Relaxed crystal structures

LaCo2B2N (I4/mmm), relaxed in r2SCAN:
{"group": "I4/mmm", "cell": {"a": 3.659, "c": 9.879}, "sites": [["La", "2a", 0, 0, 0], ["Co", "4d", 0, 0.5, 0.25], ["B", "4e", 0, 0, 0.3492], ["N", "2b", 0, 0, 0.5]]}

CaLaB2N2 (Amm2), relaxed in r2SCAN:
{"group": "Amm2", "cell": {"a": 3.43, "b": 3.841, "c": 12.377}, "sites": [["La", "2a", 0, 0, 0.145], ["B", "2a", 0, 0, 0.4597], ["N", "2a", 0, 0, 0.3475], ["Ca", "2b", 0.5, 0, 0.8543], ["B", "2b", 0.5, 0, 0.541], ["N", "2b", 0.5, 0, 0.6574]]}

LaYB2N2 (Amm2), relaxed in r2SCAN:
{"group": "Amm2", "cell": {"a": 3.424, "b": 3.742, "c": 12.296}, "sites": [["La", "2a", 0, 0, 0.143], ["B", "2a", 0, 0, 0.4631], ["N", "2a", 0, 0, 0.3443], ["Y", "2b", 0.5, 0, 0.8588], ["B", "2b", 0.5, 0, 0.5379], ["N", "2b", 0.5, 0, 0.659]]}

LaBN (C2/m), relaxed in r2SCAN:
{"group": "C2/m", "cell": {"a": 12.576, "b": 3.822, "c": 3.73, "beta": 94.07}, "sites": [["La", "4i", 0.1408, 0, 0.2212], ["B", "4i", 0.4549, 0, 0.3301], ["N", "4i", 0.3417, 0, 0.2735]]}

LaB2N (Cmmm), relaxed in r2SCAN:
{"group": "Cmmm", "cell": {"a": 3.346, "b": 7.432, "c": 3.987}, "sites": [["La", "2c", 0.5, 0, 0.5], ["B", "4i", 0, 0.1931, 0], ["N", "2a", 0, 0, 0]]}

LaThB2N2 (Amm2), relaxed in r2SCAN:
{"group": "Amm2", "cell": {"a": 3.471, "b": 3.834, "c": 12.421}, "sites": [["La", "2a", 0, 0, 0.143], ["B", "2a", 0, 0, 0.4705], ["N", "2a", 0, 0, 0.349], ["Th", "2b", 0.5, 0, 0.8624], ["B", "2b", 0.5, 0, 0.5413], ["N", "2b", 0.5, 0, 0.6627]]}

LaThB2N2 (P21/m), relaxed in r2SCAN:
{"group": "P2_1/m", "cell": {"a": 7.658, "b": 3.479, "c": 6.517, "beta": 107.22}, "sites": [["La", "2e", 0.3216, 0.25, 0.2816], ["Th", "2e", 0.8183, 0.25, 0.2762], ["B", "2e", 0.9826, 0.25, 0.9286], ["B", "2e", 0.4825, 0.25, 0.9304], ["N", "2e", 0.9326, 0.25, 0.6849], ["N", "2e", 0.4089, 0.25, 0.6903]]}

LaThB2N2 (C2/m), relaxed in r2SCAN:
{"group": "C2/m", "cell": {"a": 12.452, "b": 3.823, "c": 6.956, "beta": 89.9}, "sites": [["La", "4i", 0.1405, 0, 0.1235], ["Th", "4i", 0.139, 0, 0.6253], ["B", "4i", 0.4667, 0, 0.1282], ["B", "4i", 0.4629, 0, 0.6229], ["N", "4i", 0.3465, 0, 0.1389], ["N", "4i", 0.3409, 0, 0.6133]]}
